Relaxed structures from a DFT study of interstitial C near the interface of SiO2 on the polar faces of 4H-SiC

They can include metastable forms and reference structures, such as a clean host or a free molecule. Learned potentials proposed many of the starting structures, and made any amorphous part.

A periodic cell (C183H16O126Si240), relaxed in HSE06:
565
Lattice="10.6704 11.089 0 -11.524 11.089 0 -0.8096 0.6209 25.9901" pbc="T T T"
C 4.05 4.653 0.496
C 3.628 15.724 0.538
C 3.148 7.646 0.634
C 2.728 18.723 0.641
C 0.953 5.318 0.726
C -4.956 6.87 0.72
C 6.143 6.892 0.684
C -2.837 9.046 0.716
C 8.242 9.077 0.742
C 5.356 9.931 0.663
C -6.604 12.732 0.651
C 4.512 12.742 0.738
C 0.522 16.406 0.733
C 1.874 2.4 0.773
C -1.097 3.08 0.821
C -1.924 6.091 0.826
C 0.173 8.313 0.816
C -5.808 9.827 0.789
C -8.799 10.573 0.766
C 2.33 10.576 0.761
C -0.685 11.226 0.78
C 10.405 11.231 0.79
C -3.582 12.154 0.751
C 7.53 12.177 0.791
C 1.462 13.485 0.77
C -1.529 14.16 0.799
C -4.508 15 0.785
C 6.598 14.997 0.824
C -2.362 17.189 0.797
C -0.264 19.401 0.811
Si 2.739 5.869 1.173
Si -7.906 14.002 1.235
Si 2.318 16.942 1.175
Si -6.234 8.095 1.342
Si 4.876 8.155 1.263
Si -4.079 10.341 1.28
Si 3.213 13.988 1.253
Si -5.802 16.243 1.29
Si 5.294 16.229 1.321
Si 0.597 3.601 1.402
Si -2.374 4.345 1.42
Si -0.237 6.607 1.446
Si -3.261 7.338 1.364
Si 1.885 8.847 1.353
Si -1.129 9.522 1.385
Si 7.033 10.393 1.351
Si -7.078 11.054 1.366
Si 4.038 11.094 1.398
Si -10.075 11.77 1.394
Si 1.034 11.767 1.382
Si -4.945 13.283 1.364
Si 6.146 13.292 1.413
Si 0.173 14.678 1.388
Si -2.801 15.432 1.393
Si -0.669 17.692 1.44
Si -3.69 18.435 1.356
Si 1.456 19.919 1.352
Si -1.552 20.617 1.396
Si -1.905 12.473 1.509
Si 9.2 12.49 1.536
C 2.742 5.861 3.122
C 2.311 16.943 3.132
C -3.232 7.335 3.246
C -6.231 8.086 3.226
C 4.875 8.119 3.173
C 1.897 8.823 3.239
C -4.075 10.328 3.198
C 7.025 10.339 3.234
C -7.074 11.05 3.245
C -4.944 13.26 3.246
C -7.911 14.005 3.163
C 3.182 14.002 3.189
C -5.806 16.225 3.189
C 5.291 16.216 3.22
C -3.662 18.43 3.235
C 1.467 19.908 3.238
C 0.613 3.627 3.277
C -2.368 4.378 3.288
C -0.229 6.589 3.298
C -1.107 9.538 3.266
C 4.03 11.043 3.27
C -10.064 11.773 3.271
C 1.036 11.77 3.265
C -1.933 12.493 3.341
C 6.166 13.262 3.289
C 0.183 14.711 3.268
C -2.8 15.467 3.264
C -0.663 17.677 3.292
C -1.535 20.629 3.272
C 9.171 12.499 3.363
Si 2.336 4.144 3.824
Si 4.442 6.375 3.799
Si -4.517 8.587 3.842
Si 6.579 8.592 3.839
Si -6.225 14.498 3.843
Si 1.906 15.226 3.831
Si 4.009 17.443 3.832
Si 0.208 1.914 3.937
Si -0.658 4.863 3.904
Si -3.671 5.612 3.871
Si 1.489 7.09 3.852
Si -1.526 7.821 3.893
Si -7.5 9.32 3.869
Si 3.598 9.324 3.87
Si 0.61 10.043 3.885
Si -2.382 10.766 3.903
Si 8.724 10.772 3.923
Si -5.364 11.533 3.864
Si 5.731 11.543 3.895
Si -8.346 12.284 3.86
Si 2.749 12.285 3.869
Si -0.224 12.998 3.923
Si -3.236 13.739 3.892
Si 7.866 13.745 3.92
Si 4.869 14.493 3.868
Si -1.088 15.946 3.892
Si -4.097 16.702 3.853
Si 1.061 18.172 3.853
Si -1.953 18.909 3.893
Si 0.186 21.13 3.888
C 2.34 4.141 5.734
C 4.449 6.366 5.711
C 1.488 7.087 5.747
C -4.515 8.578 5.74
C 6.581 8.579 5.737
C -6.218 14.487 5.742
C 1.908 15.227 5.742
C -4.089 16.699 5.743
C 4.017 17.445 5.736
C 1.059 18.174 5.748
C 0.198 1.911 5.806
C -0.658 4.863 5.78
C -3.662 5.609 5.759
C -1.519 7.82 5.774
C -7.497 9.316 5.762
C 3.602 9.314 5.763
C 0.615 10.042 5.778
C -2.381 10.767 5.782
C 8.719 10.768 5.795
C -5.362 11.519 5.755
C 5.735 11.519 5.777
C -8.345 12.276 5.761
C 2.75 12.272 5.77
C -0.232 12.997 5.797
C -3.234 13.735 5.77
C 7.867 13.736 5.794
C 4.878 14.484 5.764
C -1.088 15.95 5.77
C -1.947 18.909 5.772
C 0.189 21.131 5.779
Si 0.638 3.643 6.385
Si -2.374 4.376 6.384
Si 2.76 5.86 6.376
Si -0.221 6.592 6.373
Si -3.239 7.341 6.366
Si -6.22 8.078 6.373
Si 4.878 8.08 6.372
Si -9.195 8.808 6.39
Si 1.902 8.81 6.39
Si -1.093 9.544 6.4
Si -4.089 10.29 6.397
Si 7.008 10.289 6.405
Si -7.066 11.038 6.39
Si 4.029 11.036 6.399
Si -10.045 11.769 6.407
Si 1.049 11.768 6.407
Si -1.951 12.496 6.385
Si 9.15 12.498 6.398
Si -4.945 13.24 6.375
Si 6.153 13.241 6.392
Si -7.916 13.995 6.386
Si 3.178 13.993 6.395
Si 0.207 14.729 6.382
Si -2.803 15.462 6.371
Si -5.802 16.217 6.352
Si 5.295 16.213 6.37
Si 2.328 16.943 6.386
Si -0.649 17.678 6.37
Si -3.667 18.429 6.362
Si -1.518 20.631 6.405
C -5.375 5.122 8.25
C -0.214 6.593 8.247
C -3.238 7.344 8.24
C -2.797 15.456 8.247
C -5.802 16.213 8.236
C -0.642 17.679 8.245
C -3.665 18.431 8.236
C 0.644 3.639 8.26
C -2.368 4.368 8.258
C 2.759 5.853 8.274
C -6.214 8.073 8.267
C 4.884 8.074 8.265
C -9.192 8.805 8.279
C 1.904 8.807 8.28
C -1.089 9.546 8.283
C -4.087 10.29 8.287
C 7.012 10.288 8.293
C -7.065 11.03 8.285
C 4.03 11.029 8.293
C -10.046 11.768 8.294
C 1.048 11.768 8.295
C -1.951 12.489 8.256
C 9.149 12.489 8.265
C -4.947 13.225 8.256
C 6.151 13.225 8.27
C -7.913 13.984 8.283
C 3.182 13.983 8.292
C 0.214 14.726 8.259
C 2.329 16.939 8.282
C -1.514 20.632 8.286
Si -1.936 6.126 8.826
Si -1.487 14.202 8.848
Si -4.536 14.957 8.83
Si 6.562 14.956 8.841
Si -2.364 17.212 8.822
Si -1.057 3.115 8.852
Si 1.053 5.356 8.908
Si -4.935 6.84 8.89
Si -7.91 7.573 8.917
Si 3.187 7.575 8.914
Si 0.196 8.311 8.901
Si -2.803 9.056 8.903
Si -5.791 9.792 8.921
Si 5.306 9.792 8.925
Si -8.767 10.53 8.915
Si 2.328 10.531 8.918
Si -11.762 11.274 8.911
Si -0.668 11.275 8.909
Si -3.653 12.016 8.914
Si 7.446 12.015 8.921
Si -6.643 12.749 8.937
Si 4.452 12.749 8.945
Si -9.615 13.499 8.924
Si 1.479 13.498 8.928
Si -7.492 15.707 8.912
Si 3.604 15.705 8.921
Si 0.623 16.442 8.911
Si -5.363 17.929 8.886
Si -0.23 19.397 8.901
Si -3.229 20.143 8.904
C -1.043 3.097 10.71
C -1.934 6.125 10.672
C -1.472 14.186 10.707
C -4.542 14.942 10.679
C 6.556 14.941 10.688
C -2.361 17.214 10.669
C 1.054 5.347 10.815
C -4.931 6.834 10.783
C -7.903 7.57 10.82
C 3.193 7.572 10.818
C 0.194 8.3 10.789
C -2.802 9.05 10.795
C -5.787 9.787 10.823
C 5.309 9.788 10.827
C -8.769 10.527 10.8
C 2.327 10.529 10.805
C -11.764 11.278 10.799
C -0.669 11.279 10.799
C -3.646 12.016 10.823
C 7.453 12.015 10.828
C -9.615 13.503 10.827
C 1.48 13.503 10.832
C -7.485 15.703 10.818
C 3.611 15.702 10.826
C 0.625 16.434 10.819
C -5.358 17.924 10.781
C -0.232 19.387 10.789
C -3.228 20.138 10.796
C -6.644 12.743 10.863
C 4.453 12.743 10.871
Si -2.364 4.358 11.09
Si -2.792 15.447 11.088
Si -5.326 5.096 11.388
Si 2.766 5.848 11.449
Si -0.256 6.565 11.393
Si -3.214 7.303 11.384
Si -9.199 8.801 11.415
Si 1.897 8.803 11.416
Si -1.084 9.547 11.393
Si -4.077 10.284 11.436
Si 7.021 10.283 11.439
Si -10.05 11.768 11.404
Si 1.044 11.768 11.409
Si -4.919 13.257 11.446
Si -5.753 16.186 11.383
Si -0.684 17.653 11.394
Si -3.642 18.391 11.383
Si -1.51 20.634 11.393
Si -1.509 1.429 11.455
Si 0.605 3.626 11.454
Si -6.194 8.062 11.46
Si 4.901 8.064 11.462
Si -7.075 11.001 11.475
Si 4.021 11.002 11.481
Si -1.938 12.518 11.453
Si 6.179 13.256 11.452
Si -7.922 13.994 11.494
Si 3.173 13.994 11.502
Si 0.175 14.713 11.457
Si 2.338 16.935 11.455
C -2.356 4.337 12.813
C -2.784 15.426 12.81
C -5.277 5.079 13.266
C -0.282 6.53 13.291
C -3.193 7.267 13.276
C -9.216 8.794 13.288
C 1.88 8.795 13.289
C -1.079 9.557 13.261
C -4.075 10.278 13.324
C 7.024 10.278 13.326
C -10.045 11.766 13.259
C 1.05 11.766 13.265
C -5.705 16.169 13.261
C -0.71 17.619 13.292
C -3.621 18.356 13.276
C -1.505 20.646 13.26
C -1.511 1.451 13.431
C 0.566 3.626 13.404
C 2.787 5.858 13.352
C -6.173 8.051 13.398
C 4.921 8.054 13.402
C -7.075 10.978 13.395
C 4.021 10.979 13.404
C -1.941 12.54 13.431
C -4.902 13.266 13.377
C 6.197 13.264 13.381
C 0.137 14.714 13.41
C 2.359 16.946 13.36
C -7.939 14.01 13.453
C 3.157 14.009 13.463
Si -0.901 4.792 13.84
Si -3.456 5.435 13.787
Si -1.498 7.812 13.837
Si -1.331 15.881 13.84
Si -3.885 16.524 13.785
Si -1.926 18.901 13.837
Si -2.739 2.881 13.872
Si -6.538 6.294 13.921
Si 4.557 6.296 13.916
Si 1.423 7.07 13.888
Si -10.475 10.044 13.876
Si 0.619 10.044 13.88
Si -2.367 10.771 13.929
Si 8.732 10.772 13.929
Si -3.168 13.97 13.87
Si 0.995 18.16 13.893
Si 0.229 1.872 13.987
Si 2.25 4.194 14.032
Si -4.429 8.523 13.954
Si 6.667 8.523 13.955
Si -7.535 9.209 14.022
Si 3.557 9.213 14.03
Si -5.353 11.516 13.958
Si 5.746 11.514 13.963
Si -8.359 12.235 13.953
Si 2.735 12.235 13.963
Si -0.201 12.96 13.995
Si -6.174 14.503 13.953
Si 4.925 14.5 13.957
Si 1.82 15.283 14.042
C -2.374 4.407 15.129
C -2.806 15.496 15.126
H 1.261 7.139 15.335
H 0.836 18.231 15.341
O -6.295 6.149 15.549
O 4.797 6.157 15.544
O -1.552 7.935 15.466
O -10.42 10.209 15.52
O 0.673 10.206 15.524
O -1.979 19.024 15.467
O 0.439 1.654 15.647
O 1.999 4.476 15.648
O -4.1 8.551 15.583
O 6.998 8.552 15.585
O -7.751 8.913 15.636
O 3.327 8.932 15.648
O -2.36 10.5 15.559
O 8.739 10.502 15.559
O -5.462 11.518 15.573
O 5.647 11.513 15.58
O -8.563 12.113 15.583
O 2.526 12.111 15.593
O -6.013 14.713 15.583
O 5.098 14.707 15.586
O 0.003 12.737 15.655
O 1.568 15.56 15.659
Si -2.604 8.988 16.12
Si -3.03 20.079 16.12
H -2.391 4.447 16.214
Si -9.985 11.625 16.209
Si 1.104 11.621 16.219
H -2.824 15.535 16.211
Si -6.336 15.998 16.512
Si 4.767 15.988 16.515
H -0.682 1.763 17.051
Si 2.402 5.125 17.083
O 2.435 6.739 17.078
Si -7.988 8.213 17.093
Si 3.08 8.229 17.103
Si -5.299 11.813 17.137
Si 5.805 11.797 17.146
H -1.124 12.824 17.083
Si 1.984 16.198 17.097
O 2.031 17.813 17.086
O -4.072 12.842 17.312
O 7.031 12.824 17.338
O 3.463 15.633 17.397
O -7.641 15.66 17.399
O -5.247 16.351 17.645
O -4.823 5.252 17.657
O -2.337 8.91 17.686
O -6.631 12.517 17.744
O -2.765 20.004 17.687
O -6.532 8.151 17.776
O 4.542 8.15 17.775
O -5.016 10.38 17.848
O -9.858 11.474 17.808
O 1.226 11.467 17.82
O 4.47 12.494 17.753
O -1.056 1.533 17.911
O 6.083 10.362 17.855
O -1.508 12.592 17.938
O -8.967 9.082 18.036
O 2.096 9.079 18.067
O 1.507 4.572 18.31
O 1.105 15.642 18.334
Si -2.915 13.208 18.377
Si 8.205 13.207 18.375
O -2.384 3.738 18.518
O -2.799 14.829 18.507
Si -5.506 9.046 18.629
Si 5.589 9.022 18.622
O -2.15 6.438 18.711
O -2.559 17.529 18.698
Si -2.696 7.951 18.931
Si -9.588 10.289 18.907
Si 1.487 10.298 18.94
Si -3.12 19.034 18.924
O -4.731 19.117 19.033
O -4.304 8.054 19.052
Si -6.964 13.284 19.135
Si 4.141 13.256 19.148
Si -5.222 4.996 19.248
Si -5.632 16.102 19.24
O 2.578 13.633 19.267
O -8.523 13.681 19.257
O -6.03 14.55 19.397
O 5.067 14.527 19.405
Si -2.406 5.034 19.491
Si -2.811 16.123 19.48
Si 1.894 3.694 19.629
Si 1.475 14.741 19.647
O -0.321 21.011 19.597
O 0.088 9.999 19.678
H -6.678 16.997 19.724
H 4.394 16.974 19.724
O -3.356 12.501 19.764
O 7.818 12.476 19.77
O -6.234 9.541 19.967
O 4.866 9.5 19.971
O -3.881 5.192 20.134
O -8.581 10.641 20.145
O -4.288 16.286 20.123
O 0.542 2.984 20.166
O 2.531 10.632 20.16
O 0.108 14.044 20.164
O -2.017 8.546 20.254
O -6.566 12.237 20.289
O 4.57 12.201 20.293
O -2.456 19.634 20.256
O -1.719 15.897 20.64
O -1.32 4.8 20.656
Si -7.034 10.745 20.66
Si 4.08 10.712 20.659
Si -0.998 9.653 20.824
Si -1.36 20.689 20.783
O 2.441 4.642 20.852
O 2.036 15.651 20.887
Si 8.362 12.165 21.248
Si -0.493 3.558 21.283
O -1.867 10.928 21.308
Si -2.859 12.211 21.267
Si -0.928 14.63 21.275
O -2.138 22.01 21.287
O -1.501 2.392 21.736
O 1.025 6.654 21.744
O -1.982 13.502 21.709
O 0.687 17.67 21.815
O -0.578 20.009 22.025
O -0.243 8.975 22.091
Si 1.66 5.218 22.155
O -6.576 10.648 22.211
O 4.597 10.608 22.208
O 7.067 11.826 22.187
O -4.187 12.004 22.192
Si 1.272 16.206 22.211
O 0.436 4.173 22.477
O -0.002 15.209 22.487
Si 0.155 7.57 22.756
Si -0.185 18.64 22.764
Si 5.648 11.631 22.917
Si -5.484 11.513 23.057
O -1.179 6.744 23.194
O -1.551 17.861 23.205
O 4.899 12.923 23.407
O 2.553 5.471 23.478
O 2.164 16.376 23.54
O -6.337 12.636 23.818
O -2.339 4.484 24.147
O 1.078 7.754 24.078
O -2.757 15.587 24.138
O 0.743 18.938 24.06
O -6.033 5.974 24.341
O -7.165 8.199 24.29
O 3.838 8.184 24.28
O -4.44 8.252 24.313
O 6.529 8.45 24.268
O 2.102 10.008 24.264
O -8.788 10.101 24.336
O 8.544 10.527 24.349
O -4.929 10.664 24.301
O -0.017 11.42 24.346
O -1.86 13.147 24.326
O -7.376 14.794 24.251
O -6.457 17.128 24.296
O -1.365 2.092 24.361
O -2.384 10.389 24.373
O -11.16 11.253 24.367
O 2.363 12.576 24.352
O -8.921 12.671 24.381
Si -1.549 5.881 24.499
O 5.974 10.904 24.468
O 3.836 14.657 24.487
Si -1.978 16.992 24.49
H 3.99 10.444 24.555
Si -7.837 16.27 24.599
Si 3.316 16.123 24.665
Si -5.798 7.498 24.841
Si 5.251 7.564 24.816
Si 2.321 8.505 24.773
Si -8.664 8.552 24.782
Si 3.906 13.026 24.788
Si -7.459 13.289 24.754
Si -3.789 9.678 24.852
Si 7.207 9.797 24.916
Si -9.64 11.324 24.914
Si 1.49 11.35 24.893
Si -1.496 11.677 24.908
Si 9.584 11.689 24.923
Si -2.343 3.16 25.098
Si -2.786 14.243 25.073
C 4.567 11.067 25.217
O -0.145 5.643 25.317
O -0.579 16.781 25.318
O -3.027 17.907 25.345
O -2.551 6.8 25.384
O -4.141 13.276 25.368
O 6.982 13.263 25.395
H 0.976 3.031 25.67
H -0.66 8.889 25.711
H -6.644 10.454 25.687
H 0.592 14.112 25.664
H -5.287 15.6 25.682
H 5.806 15.581 25.722
H -1.093 19.979 25.706
